Relaxed structures from a DFT study of an adlayer of SiCl on Si-terminated PtSi(011) (axes b < a < c)

They can include metastable forms and reference structures, such as a clean host or a free molecule. Learned potentials proposed many of the starting structures, and made any amorphous part.

A slab (Cl10Pt48Si58), relaxed in rev-vdW-DF2 with the first 48 atoms held:
116
Lattice="13.2958 0 0 -5.9615 11.8844 0 0 0 25" pbc="T T F"
Si 6.135 1.099 6
Si 12.101 1.52 6
Si 1.321 4.07 6
Si 7.286 4.491 6
Si -3.494 7.041 6
Si 2.472 7.462 6
Si 4.988 10.012 6
Si -2.342 10.433 6
Pt 3.877 0.831 6.859
Pt 8.06 2.352 6.859
Pt -0.938 3.802 6.859
Pt 3.245 5.323 6.859
Pt 7.544 6.773 6.859
Pt -1.569 8.294 6.859
Pt 2.729 9.744 6.859
Pt 6.912 11.265 6.859
Pt 10.164 0.376 7.21
Pt 1.167 1.826 7.21
Pt 5.35 3.347 7.21
Pt 9.648 4.797 7.21
Pt 0.535 6.318 7.21
Pt 4.834 7.768 7.21
Pt -4.279 9.289 7.21
Pt 0.019 10.739 7.21
Si 7.906 0.108 8.069
Si 10.422 2.658 8.069
Si 3.091 3.079 8.069
Si 5.607 5.629 8.069
Si -1.723 6.051 8.069
Si 0.793 8.601 8.069
Si 6.758 9.022 8.069
Si -4.021 11.572 8.069
Si 4.608 0.151 9.099
Si 7.124 2.701 9.099
Si -0.206 3.122 9.099
Si 2.31 5.672 9.099
Si 8.275 6.093 9.099
Si -2.505 8.643 9.099
Si 3.461 9.065 9.099
Si 5.977 11.615 9.099
Pt 0.567 0.984 9.958
Pt 4.866 2.433 9.958
Pt 9.049 3.955 9.958
Pt 0.051 5.405 9.958
Pt 4.234 6.926 9.958
Pt 8.533 8.376 9.958
Pt -0.58 9.897 9.958
Pt 3.719 11.347 9.958
Pt 6.969 0.464 10.313
Pt 11.148 1.987 10.266
Pt 2.143 3.424 10.334
Pt -2.667 6.435 10.27
Pt 1.539 7.943 10.259
Pt 5.819 9.357 10.259
Pt -3.274 10.879 10.313
Pt 6.327 4.935 10.368
Si -1.923 4.274 11.118
Si 2.916 1.293 11.168
Si 8.909 1.687 11.204
Si 4.061 4.668 11.231
Si 6.573 7.223 11.209
Si -0.718 7.623 11.181
Si 1.792 10.205 11.189
Si 7.769 10.579 11.16
Si -0.426 1.218 12.188
Si 5.607 1.686 12.22
Si 0.656 4.67 12.197
Si 3.279 7.201 12.184
Si 9.158 7.568 12.208
Si 4.449 10.635 12.208
Si 8 4.239 12.288
Si -1.433 10.102 12.267
Pt 9.998 5.43 12.877
Pt 1.002 7.003 12.919
Pt 10.568 1.028 12.978
Pt 5.234 8.486 12.977
Pt -3.746 9.819 13.049
Pt 1.459 2.473 13.101
Pt 0.542 11.433 13.08
Pt 5.707 3.956 13.168
Pt 3.771 0.388 13.29
Pt -1.24 3.476 13.361
Pt 6.736 10.934 13.358
Pt 7.963 1.994 13.54
Pt 2.889 5.018 13.485
Pt -1.67 7.802 13.508
Pt 2.562 9.387 13.492
Pt 7.252 6.467 13.561
Si 1.606 0.125 14.205
Si 3.673 2.844 14.207
Si 0.249 9.096 14.232
Si 9.83 3.333 14.297
Si 4.904 6.232 14.292
Si 7.511 8.83 14.272
Si 2.874 11.717 14.264
Si -1.36 5.611 14.691
Si 1.045 5.766 15.013
Si -0.023 2.393 15.098
Si 3.94 8.278 15.12
Si -3.375 8.439 15.145
Si 6.362 2.62 15.172
Si 13 0.122 15.54
Si -0.077 11.046 15.5
Si 4.556 1.114 15.619
Si 8.523 6.561 15.644
Si 10.115 4.853 16.067
Cl 1.533 6.959 16.696
Cl 0.66 3.367 16.825
Cl 4.628 9.212 16.825
Cl -2.871 9.566 16.827
Cl 6.733 3.701 16.903
Cl 1.533 11.356 16.851
Cl 7.505 7.076 17.405
Cl 3.59 1.239 17.453
Cl 7.117 11.422 17.518
Cl 10.338 4.274 18.05

A slab (Cl10Pt48Si58), relaxed in rev-vdW-DF2 with the first 48 atoms held:
116
Lattice="13.2958 0 0 -5.9615 11.8844 0 0 0 25" pbc="T T F"
Si 6.135 1.099 6
Si 12.101 1.52 6
Si 1.321 4.07 6
Si 7.286 4.491 6
Si -3.494 7.041 6
Si 2.472 7.462 6
Si 4.988 10.012 6
Si -2.342 10.433 6
Pt 3.877 0.831 6.859
Pt 8.06 2.352 6.859
Pt -0.938 3.802 6.859
Pt 3.245 5.323 6.859
Pt 7.544 6.773 6.859
Pt -1.569 8.294 6.859
Pt 2.729 9.744 6.859
Pt 6.912 11.265 6.859
Pt 10.164 0.376 7.21
Pt 1.167 1.826 7.21
Pt 5.35 3.347 7.21
Pt 9.648 4.797 7.21
Pt 0.535 6.318 7.21
Pt 4.834 7.768 7.21
Pt -4.279 9.289 7.21
Pt 0.019 10.739 7.21
Si 7.906 0.108 8.069
Si 10.422 2.658 8.069
Si 3.091 3.079 8.069
Si 5.607 5.629 8.069
Si -1.723 6.051 8.069
Si 0.793 8.601 8.069
Si 6.758 9.022 8.069
Si -4.021 11.572 8.069
Si 4.608 0.151 9.099
Si 7.124 2.701 9.099
Si -0.206 3.122 9.099
Si 2.31 5.672 9.099
Si 8.275 6.093 9.099
Si -2.505 8.643 9.099
Si 3.461 9.065 9.099
Si 5.977 11.615 9.099
Pt 0.567 0.984 9.958
Pt 4.866 2.433 9.958
Pt 9.049 3.955 9.958
Pt 0.051 5.405 9.958
Pt 4.234 6.926 9.958
Pt 8.533 8.376 9.958
Pt -0.58 9.897 9.958
Pt 3.719 11.347 9.958
Pt 6.971 0.458 10.291
Pt 11.145 1.992 10.283
Pt 2.123 3.418 10.32
Pt -2.651 6.438 10.268
Pt 1.542 7.938 10.298
Pt 5.808 9.363 10.252
Pt -3.278 10.865 10.302
Pt 6.351 4.924 10.354
Si 2.893 1.281 11.143
Si -1.913 4.277 11.135
Si 4.093 4.639 11.079
Si 8.893 1.695 11.195
Si 6.559 7.232 11.19
Si -0.702 7.622 11.191
Si 1.757 10.202 11.243
Si 7.757 10.592 11.152
Si -0.462 1.253 12.198
Si 5.576 1.685 12.201
Si 3.241 7.235 12.17
Si 9.147 7.591 12.195
Si 4.382 10.65 12.224
Si 7.997 4.257 12.267
Si 0.629 4.685 12.283
Si -1.412 10.094 12.301
Pt 9.977 5.445 12.86
Pt 10.509 1.056 13.01
Pt 1.008 6.925 12.969
Pt 5.191 8.512 12.966
Pt 0.516 11.487 13.045
Pt -3.774 9.842 13.052
Pt 1.421 2.504 13.157
Pt 5.738 3.94 13.191
Pt 3.032 4.946 13.17
Pt 3.717 0.405 13.275
Pt 6.667 10.956 13.323
Pt -1.278 3.511 13.426
Pt -1.7 7.849 13.44
Pt 7.912 2.046 13.524
Pt 7.239 6.485 13.507
Pt 2.456 9.362 13.58
Si 1.552 0.115 14.192
Si 3.661 2.81 14.173
Si 4.908 6.199 14.193
Si 7.463 8.856 14.236
Si 2.779 11.711 14.215
Si 9.774 3.36 14.302
Si -1.535 5.629 14.742
Si 0.237 8.777 14.666
Si -0.073 2.424 15.144
Si 3.892 8.181 15.075
Si -3.397 8.453 15.114
Si 6.316 2.597 15.205
Si 0.508 6.611 15.381
Si -0.059 11.009 15.379
Si 12.926 0.137 15.499
Si 4.542 1.034 15.603
Si 8.435 6.623 15.627
Si 9.95 4.881 16.081
Cl 2.1 6.197 16.707
Cl 4.52 9.028 16.841
Cl -2.867 9.532 16.82
Cl 1.498 11.392 16.804
Cl 0.454 3.304 16.938
Cl 6.624 3.714 16.922
Cl 3.51 1.204 17.395
Cl 7.42 7.149 17.382
Cl 6.978 11.358 17.452
Cl 10.169 4.302 18.062

A slab (Cl10Pt48Si58), relaxed in rev-vdW-DF2 with the first 48 atoms held:
116
Lattice="13.2958 0 0 -5.9615 11.8844 0 0 0 25" pbc="T T F"
Si 6.135 1.099 6
Si 12.101 1.52 6
Si 1.321 4.07 6
Si 7.286 4.491 6
Si -3.494 7.041 6
Si 2.472 7.462 6
Si 4.988 10.012 6
Si -2.342 10.433 6
Pt 3.877 0.831 6.859
Pt 8.06 2.352 6.859
Pt -0.938 3.802 6.859
Pt 3.245 5.323 6.859
Pt 7.544 6.773 6.859
Pt -1.569 8.294 6.859
Pt 2.729 9.744 6.859
Pt 6.912 11.265 6.859
Pt 10.164 0.376 7.21
Pt 1.167 1.826 7.21
Pt 5.35 3.347 7.21
Pt 9.648 4.797 7.21
Pt 0.535 6.318 7.21
Pt 4.834 7.768 7.21
Pt -4.279 9.289 7.21
Pt 0.019 10.739 7.21
Si 7.906 0.108 8.069
Si 10.422 2.658 8.069
Si 3.091 3.079 8.069
Si 5.607 5.629 8.069
Si -1.723 6.051 8.069
Si 0.793 8.601 8.069
Si 6.758 9.022 8.069
Si -4.021 11.572 8.069
Si 4.608 0.151 9.099
Si 7.124 2.701 9.099
Si -0.206 3.122 9.099
Si 2.31 5.672 9.099
Si 8.275 6.093 9.099
Si -2.505 8.643 9.099
Si 3.461 9.065 9.099
Si 5.977 11.615 9.099
Pt 0.567 0.984 9.958
Pt 4.866 2.433 9.958
Pt 9.049 3.955 9.958
Pt 0.051 5.405 9.958
Pt 4.234 6.926 9.958
Pt 8.533 8.376 9.958
Pt -0.58 9.897 9.958
Pt 3.719 11.347 9.958
Pt -2.675 6.443 10.236
Pt 6.974 0.471 10.312
Pt 11.153 1.975 10.255
Pt 2.133 3.417 10.301
Pt 6.326 4.921 10.33
Pt 1.528 7.912 10.319
Pt 5.809 9.336 10.319
Pt -3.289 10.878 10.294
Si 2.914 1.29 11.129
Si -1.909 4.274 11.076
Si 8.92 1.678 11.214
Si 4.064 4.678 11.188
Si 6.558 7.206 11.212
Si -0.701 7.595 11.183
Si 1.769 10.209 11.16
Si 7.753 10.584 11.174
Si -0.421 1.212 12.191
Si 5.636 1.702 12.194
Si 8.081 4.217 12.241
Si 0.698 4.678 12.249
Si 3.173 7.198 12.228
Si 9.208 7.636 12.181
Si -1.44 10.187 12.233
Si 4.443 10.573 12.215
Pt 10.048 5.467 12.834
Pt 10.56 0.973 12.955
Pt -3.778 9.926 13.027
Pt 1.479 2.483 13.097
Pt 5.828 3.957 13.134
Pt 0.831 6.912 13.131
Pt 5.136 8.395 13.146
Pt 0.54 11.509 13.091
Pt 3.76 0.46 13.258
Pt -1.228 3.43 13.306
Pt 2.966 5.04 13.383
Pt -1.766 7.942 13.407
Pt 6.694 10.936 13.387
Pt 7.396 6.493 13.475
Pt 2.455 9.404 13.453
Pt 8.038 2.043 13.583
Si 3.728 2.857 14.12
Si 1.603 0.157 14.22
Si 9.897 3.396 14.324
Si 5.227 6.058 14.321
Si 7.503 8.851 14.263
Si 0.176 9.146 14.265
Si 2.854 11.719 14.258
Si -1.264 5.718 14.358
Si 0.005 2.46 15.088
Si -3.42 8.581 15.127
Si 6.436 2.68 15.193
Si 3.702 8.371 15.188
Si 12.975 0.185 15.536
Si -0.129 11.147 15.463
Si 3.257 6.106 15.569
Si 8.593 6.639 15.616
Si 4.57 1.239 15.657
Si 10.319 5.035 15.973
Cl 0.604 3.534 16.749
Cl -2.919 9.7 16.814
Cl 6.832 3.779 16.906
Cl 4.422 9.319 16.873
Cl 1.421 11.395 16.885
Cl 7.502 7.122 17.346
Cl 3.614 1.402 17.488
Cl 3.361 5.429 17.522
Cl 7.057 11.465 17.509
Cl 10.6 4.579 17.982

A slab (Cl12Pt48Si60), relaxed in rev-vdW-DF2 with the first 48 atoms held:
120
Lattice="13.2958 0 0 -5.9615 11.8844 0 0 0 25" pbc="T T F"
Si 6.135 1.099 6
Si 12.101 1.52 6
Si 1.321 4.07 6
Si 7.286 4.491 6
Si -3.494 7.041 6
Si 2.472 7.462 6
Si 4.988 10.012 6
Si -2.342 10.433 6
Pt 3.877 0.831 6.859
Pt 8.06 2.352 6.859
Pt -0.938 3.802 6.859
Pt 3.245 5.323 6.859
Pt 7.544 6.773 6.859
Pt -1.569 8.294 6.859
Pt 2.729 9.744 6.859
Pt 6.912 11.265 6.859
Pt 10.164 0.376 7.21
Pt 1.167 1.826 7.21
Pt 5.35 3.347 7.21
Pt 9.648 4.797 7.21
Pt 0.535 6.318 7.21
Pt 4.834 7.768 7.21
Pt -4.279 9.289 7.21
Pt 0.019 10.739 7.21
Si 7.906 0.108 8.069
Si 10.422 2.658 8.069
Si 3.091 3.079 8.069
Si 5.607 5.629 8.069
Si -1.723 6.051 8.069
Si 0.793 8.601 8.069
Si 6.758 9.022 8.069
Si -4.021 11.572 8.069
Si 4.608 0.151 9.099
Si 7.124 2.701 9.099
Si -0.206 3.122 9.099
Si 2.31 5.672 9.099
Si 8.275 6.093 9.099
Si -2.505 8.643 9.099
Si 3.461 9.065 9.099
Si 5.977 11.615 9.099
Pt 0.567 0.984 9.958
Pt 4.866 2.433 9.958
Pt 9.049 3.955 9.958
Pt 0.051 5.405 9.958
Pt 4.234 6.926 9.958
Pt 8.533 8.376 9.958
Pt -0.58 9.897 9.958
Pt 3.719 11.347 9.958
Pt 1.553 7.931 10.22
Pt 6.973 0.468 10.294
Pt 11.151 1.989 10.307
Pt 2.116 3.42 10.323
Pt 6.321 4.92 10.341
Pt -2.641 6.435 10.266
Pt 5.815 9.373 10.29
Pt -3.265 10.875 10.306
Si 2.897 1.296 11.141
Si 7.778 10.59 11.138
Si 8.897 1.71 11.182
Si -1.883 4.269 11.168
Si 4.072 4.635 11.195
Si 6.535 7.226 11.177
Si -0.695 7.623 11.165
Si 1.74 10.192 11.175
Si -0.452 1.287 12.191
Si 5.567 1.668 12.197
Si 8.024 4.237 12.246
Si 3.262 7.168 12.189
Si 9.187 7.579 12.171
Si 0.688 4.693 12.314
Si -1.412 10.069 12.295
Si 4.325 10.666 12.26
Pt 10.009 5.41 12.843
Pt 0.98 6.979 12.838
Pt 5.146 8.461 13.031
Pt 0.493 11.45 13.028
Pt 10.583 1.144 13.078
Pt 1.458 2.507 13.137
Pt -3.764 9.831 13.053
Pt 5.772 3.904 13.189
Pt 6.615 10.917 13.247
Pt 3.703 0.384 13.253
Pt 7.308 6.449 13.409
Pt -1.731 7.809 13.408
Pt 2.432 9.379 13.437
Pt 7.922 2.025 13.497
Pt -1.203 3.575 13.509
Pt 3.067 5.003 13.451
Si 1.445 0.114 14.079
Si 3.697 2.77 14.191
Si 7.456 8.844 14.183
Si 2.704 11.66 14.219
Si 9.791 3.381 14.319
Si 5.087 6.219 14.296
Si 0.27 8.564 14.655
Si -1.437 5.711 14.768
Si -3.381 8.45 15.088
Si 0.031 2.414 15.163
Si 6.374 2.534 15.221
Si 3.668 8.138 15.172
Si -0.136 10.824 15.317
Si 10.567 0.283 15.459
Si 12.901 0.092 15.607
Si 4.587 0.986 15.597
Si 2.571 6.053 15.601
Si 8.4 6.664 15.582
Si 9.978 4.992 16.055
Si 0.345 6.652 16.06
Cl 4.405 9.168 16.83
Cl -2.757 9.444 16.809
Cl 0.676 3.284 16.927
Cl 6.778 3.611 16.935
Cl 1.281 11.142 16.881
Cl 10.072 1.556 17.041
Cl 3.549 5.241 17.272
Cl 7.28 7.168 17.272
Cl 3.618 1.122 17.424
Cl 7.485 11.196 17.443
Cl 10.16 4.704 18.102
Cl -0.016 6.859 18.098

A slab (Cl12Pt48Si60), relaxed in rev-vdW-DF2 with the first 48 atoms held:
120
Lattice="13.2958 0 0 -5.9615 11.8844 0 0 0 25" pbc="T T F"
Si 6.135 1.099 6
Si 12.101 1.52 6
Si 1.321 4.07 6
Si 7.286 4.491 6
Si -3.494 7.041 6
Si 2.472 7.462 6
Si 4.988 10.012 6
Si -2.342 10.433 6
Pt 3.877 0.831 6.859
Pt 8.06 2.352 6.859
Pt -0.938 3.802 6.859
Pt 3.245 5.323 6.859
Pt 7.544 6.773 6.859
Pt -1.569 8.294 6.859
Pt 2.729 9.744 6.859
Pt 6.912 11.265 6.859
Pt 10.164 0.376 7.21
Pt 1.167 1.826 7.21
Pt 5.35 3.347 7.21
Pt 9.648 4.797 7.21
Pt 0.535 6.318 7.21
Pt 4.834 7.768 7.21
Pt -4.279 9.289 7.21
Pt 0.019 10.739 7.21
Si 7.906 0.108 8.069
Si 10.422 2.658 8.069
Si 3.091 3.079 8.069
Si 5.607 5.629 8.069
Si -1.723 6.051 8.069
Si 0.793 8.601 8.069
Si 6.758 9.022 8.069
Si -4.021 11.572 8.069
Si 4.608 0.151 9.099
Si 7.124 2.701 9.099
Si -0.206 3.122 9.099
Si 2.31 5.672 9.099
Si 8.275 6.093 9.099
Si -2.505 8.643 9.099
Si 3.461 9.065 9.099
Si 5.977 11.615 9.099
Pt 0.567 0.984 9.958
Pt 4.866 2.433 9.958
Pt 9.049 3.955 9.958
Pt 0.051 5.405 9.958
Pt 4.234 6.926 9.958
Pt 8.533 8.376 9.958
Pt -0.58 9.897 9.958
Pt 3.719 11.347 9.958
Pt 6.97 0.468 10.304
Pt 11.154 1.981 10.299
Pt 2.122 3.43 10.327
Pt 6.335 4.913 10.323
Pt -2.662 6.433 10.254
Pt 1.535 7.915 10.283
Pt 5.81 9.354 10.331
Pt -3.277 10.878 10.29
Si 2.902 1.295 11.126
Si -1.907 4.273 11.14
Si 4.089 4.653 11.139
Si 1.766 10.203 11.146
Si 8.901 1.708 11.189
Si 6.559 7.211 11.193
Si -0.709 7.609 11.176
Si 7.774 10.576 11.152
Si -0.438 1.266 12.19
Si 5.574 1.692 12.201
Si 8.039 4.244 12.233
Si 3.248 7.205 12.191
Si 9.191 7.614 12.19
Si -1.467 10.134 12.238
Si 4.39 10.659 12.242
Si 0.642 4.758 12.289
Pt 9.997 5.432 12.849
Pt 0.994 7.07 13.029
Pt -3.768 9.879 13.045
Pt 0.476 11.471 13.047
Pt 10.604 1.119 13.054
Pt 1.434 2.523 13.115
Pt 5.819 3.938 13.171
Pt 5.121 8.428 13.151
Pt 3.705 0.44 13.255
Pt 2.977 4.965 13.278
Pt 6.653 10.898 13.286
Pt -1.229 3.559 13.445
Pt -1.757 7.833 13.439
Pt 2.474 9.486 13.445
Pt 7.943 2.017 13.521
Pt 7.337 6.518 13.466
Si 1.459 0.164 14.095
Si 3.69 2.821 14.14
Si 5.068 6.09 14.203
Si 0.148 9.132 14.211
Si 9.799 3.387 14.328
Si 7.494 8.867 14.271
Si 2.746 11.724 14.264
Si -1.454 5.668 14.704
Si 0.025 2.455 15.134
Si -3.395 8.505 15.133
Si 6.409 2.648 15.21
Si 3.658 8.375 15.187
Si 0.747 6.295 15.362
Si -0.237 11.083 15.442
Si 10.619 0.333 15.479
Si 12.944 0.136 15.639
Si 3.112 6.085 15.633
Si 8.465 6.657 15.629
Si 4.542 1.222 15.668
Si 10.044 4.977 16.09
Cl -2.792 9.586 16.813
Cl 0.697 3.388 16.873
Cl 6.886 3.69 16.933
Cl 0.403 7.729 16.91
Cl 4.467 9.273 16.882
Cl 1.266 11.281 16.921
Cl 10.127 1.606 17.068
Cl 7.354 7.164 17.33
Cl 3.631 1.335 17.522
Cl 3.672 5.351 17.49
Cl 7.503 11.326 17.516
Cl 10.337 4.759 18.135

A slab (Cl12Pt48Si60), relaxed in rev-vdW-DF2 with the first 48 atoms held:
120
Lattice="13.2958 0 0 -5.9615 11.8844 0 0 0 25" pbc="T T F"
Si 6.135 1.099 6
Si 12.101 1.52 6
Si 1.321 4.07 6
Si 7.286 4.491 6
Si -3.494 7.041 6
Si 2.472 7.462 6
Si 4.988 10.012 6
Si -2.342 10.433 6
Pt 3.877 0.831 6.859
Pt 8.06 2.352 6.859
Pt -0.938 3.802 6.859
Pt 3.245 5.323 6.859
Pt 7.544 6.773 6.859
Pt -1.569 8.294 6.859
Pt 2.729 9.744 6.859
Pt 6.912 11.265 6.859
Pt 10.164 0.376 7.21
Pt 1.167 1.826 7.21
Pt 5.35 3.347 7.21
Pt 9.648 4.797 7.21
Pt 0.535 6.318 7.21
Pt 4.834 7.768 7.21
Pt -4.279 9.289 7.21
Pt 0.019 10.739 7.21
Si 7.906 0.108 8.069
Si 10.422 2.658 8.069
Si 3.091 3.079 8.069
Si 5.607 5.629 8.069
Si -1.723 6.051 8.069
Si 0.793 8.601 8.069
Si 6.758 9.022 8.069
Si -4.021 11.572 8.069
Si 4.608 0.151 9.099
Si 7.124 2.701 9.099
Si -0.206 3.122 9.099
Si 2.31 5.672 9.099
Si 8.275 6.093 9.099
Si -2.505 8.643 9.099
Si 3.461 9.065 9.099
Si 5.977 11.615 9.099
Pt 0.567 0.984 9.958
Pt 4.866 2.433 9.958
Pt 9.049 3.955 9.958
Pt 0.051 5.405 9.958
Pt 4.234 6.926 9.958
Pt 8.533 8.376 9.958
Pt -0.58 9.897 9.958
Pt 3.719 11.347 9.958
Pt 6.977 0.455 10.274
Pt 11.135 1.949 10.341
Pt 2.149 3.448 10.285
Pt 6.368 4.954 10.257
Pt -2.652 6.397 10.274
Pt 1.506 7.892 10.341
Pt 5.816 9.39 10.285
Pt -3.261 10.896 10.257
Si 4.106 4.657 11.143
Si 7.773 10.599 11.143
Si 2.897 1.282 11.17
Si 8.887 1.696 11.188
Si -1.888 4.242 11.182
Si 6.564 7.225 11.17
Si -0.741 7.638 11.188
Si 1.779 10.184 11.182
Si -0.433 1.28 12.248
Si 5.515 1.607 12.182
Si 0.768 4.629 12.207
Si 3.234 7.223 12.248
Si 9.182 7.549 12.181
Si 4.435 10.571 12.207
Si 8.092 4.198 12.28
Si -1.537 10.14 12.28
Pt 5.764 3.972 12.9
Pt 10.071 5.378 12.95
Pt -3.865 9.914 12.899
Pt 0.442 11.32 12.95
Pt 1.6 2.417 12.962
Pt 5.267 8.359 12.962
Pt 10.605 0.966 13.198
Pt 0.976 6.909 13.198
Pt 7.734 2 13.402
Pt -1.052 3.46 13.421
Pt -1.895 7.942 13.402
Pt 2.615 9.402 13.422
Pt 3.667 0.443 13.462
Pt 3.141 4.919 13.459
Pt 7.335 6.385 13.462
Pt 6.808 10.861 13.459
Si 1.401 0.233 14.165
Si 3.906 2.798 14.235
Si 9.85 3.154 14.193
Si 5.069 6.175 14.165
Si 7.574 8.74 14.235
Si 0.222 9.096 14.193
Si -1.121 5.878 14.318
Si 2.546 11.821 14.318
Si 1.542 5.496 15.136
Si 5.208 11.437 15.136
Si 6.072 2.292 15.23
Si -3.557 8.234 15.23
Si 0.128 3.659 15.56
Si 3.795 9.6 15.561
Si 4.82 0.288 15.658
Si 8.487 6.229 15.658
Si 9.653 4.26 16.243
Si 0.024 10.203 16.243
Si -1.463 5.031 16.512
Si 2.204 10.973 16.512
Cl 1.179 2.226 16.666
Cl 4.848 8.168 16.665
Cl 6.298 3.611 16.819
Cl -3.331 9.553 16.819
Cl 11.601 0.566 16.888
Cl 1.972 6.51 16.888
Cl 3.885 0.812 17.468
Cl 7.554 6.754 17.468
Cl 9.32 3.376 18.088
Cl -0.309 9.318 18.088
Cl 8.295 0.141 18.281
Cl -1.334 6.083 18.281

A slab (Cl12Pt48Si60), relaxed in rev-vdW-DF2 with the first 48 atoms held:
120
Lattice="13.2958 0 0 -5.9615 11.8844 0 0 0 25" pbc="T T F"
Si 6.135 1.099 6
Si 12.101 1.52 6
Si 1.321 4.07 6
Si 7.286 4.491 6
Si -3.494 7.041 6
Si 2.472 7.462 6
Si 4.988 10.012 6
Si -2.342 10.433 6
Pt 3.877 0.831 6.859
Pt 8.06 2.352 6.859
Pt -0.938 3.802 6.859
Pt 3.245 5.323 6.859
Pt 7.544 6.773 6.859
Pt -1.569 8.294 6.859
Pt 2.729 9.744 6.859
Pt 6.912 11.265 6.859
Pt 10.164 0.376 7.21
Pt 1.167 1.826 7.21
Pt 5.35 3.347 7.21
Pt 9.648 4.797 7.21
Pt 0.535 6.318 7.21
Pt 4.834 7.768 7.21
Pt -4.279 9.289 7.21
Pt 0.019 10.739 7.21
Si 7.906 0.108 8.069
Si 10.422 2.658 8.069
Si 3.091 3.079 8.069
Si 5.607 5.629 8.069
Si -1.723 6.051 8.069
Si 0.793 8.601 8.069
Si 6.758 9.022 8.069
Si -4.021 11.572 8.069
Si 4.608 0.151 9.099
Si 7.124 2.701 9.099
Si -0.206 3.122 9.099
Si 2.31 5.672 9.099
Si 8.275 6.093 9.099
Si -2.505 8.643 9.099
Si 3.461 9.065 9.099
Si 5.977 11.615 9.099
Pt 0.567 0.984 9.958
Pt 4.866 2.433 9.958
Pt 9.049 3.955 9.958
Pt 0.051 5.405 9.958
Pt 4.234 6.926 9.958
Pt 8.533 8.376 9.958
Pt -0.58 9.897 9.958
Pt 3.719 11.347 9.958
Pt 1.545 7.938 10.214
Pt 6.947 0.468 10.275
Pt 11.121 1.974 10.347
Pt 2.13 3.403 10.319
Pt 6.339 4.932 10.331
Pt -2.64 6.437 10.273
Pt 5.816 9.356 10.298
Pt -3.248 10.843 10.304
Si 7.803 10.584 11.061
Si 2.868 1.265 11.191
Si 8.879 1.694 11.193
Si -1.897 4.261 11.153
Si 4.09 4.625 11.174
Si 6.566 7.223 11.209
Si -0.697 7.631 11.17
Si 1.732 10.202 11.172
Si -0.528 1.292 12.168
Si 5.476 1.689 12.213
Si 3.279 7.159 12.18
Si 9.222 7.574 12.185
Si 4.309 10.635 12.246
Si 8.031 4.269 12.262
Si 0.702 4.664 12.301
Si -1.462 10.073 12.308
Pt 1.002 6.955 12.815
Pt 10.027 5.396 12.865
Pt 6.599 10.942 13.024
Pt 0.401 11.467 12.96
Pt 1.407 2.481 13.113
Pt 5.78 3.984 13.142
Pt 5.157 8.43 13.059
Pt -3.728 9.796 13.109
Pt 3.555 0.524 13.439
Pt 7.83 2.032 13.434
Pt 3.039 4.964 13.402
Pt -1.669 7.756 13.438
Pt 2.446 9.389 13.435
Pt 10.484 1.005 13.455
Pt -1.193 3.534 13.457
Pt 7.357 6.558 13.504
Si 2.554 11.676 14.202
Si 3.732 2.846 14.264
Si 9.772 3.327 14.31
Si 5.103 6.181 14.265
Si 7.422 8.989 14.312
Si -4.62 11.803 14.28
Si 0.364 8.442 14.682
Si -1.41 5.628 14.785
Si 0.003 2.284 15.117
Si 3.692 8.156 15.132
Si -3.283 8.399 15.111
Si 6.21 2.528 15.197
Si -0.02 10.718 15.234
Si 11.754 0.509 15.489
Si 4.646 0.766 15.616
Si 2.668 6.021 15.572
Si 8.485 6.624 15.642
Si 7.374 10.717 16.02
Si 10.011 4.892 16.07
Si 0.418 6.526 16.055
Cl 1.915 11.429 16.379
Cl 4.466 9.096 16.822
Cl -2.57 9.365 16.823
Cl 0.743 3.106 16.871
Cl 6.761 3.517 16.927
Cl 10.643 1.127 17.166
Cl 3.643 5.211 17.243
Cl 3.676 1.01 17.432
Cl 7.397 7.082 17.367
Cl 10.179 4.465 18.09
Cl 0.069 6.699 18.099
Cl 7.718 10.668 18.069
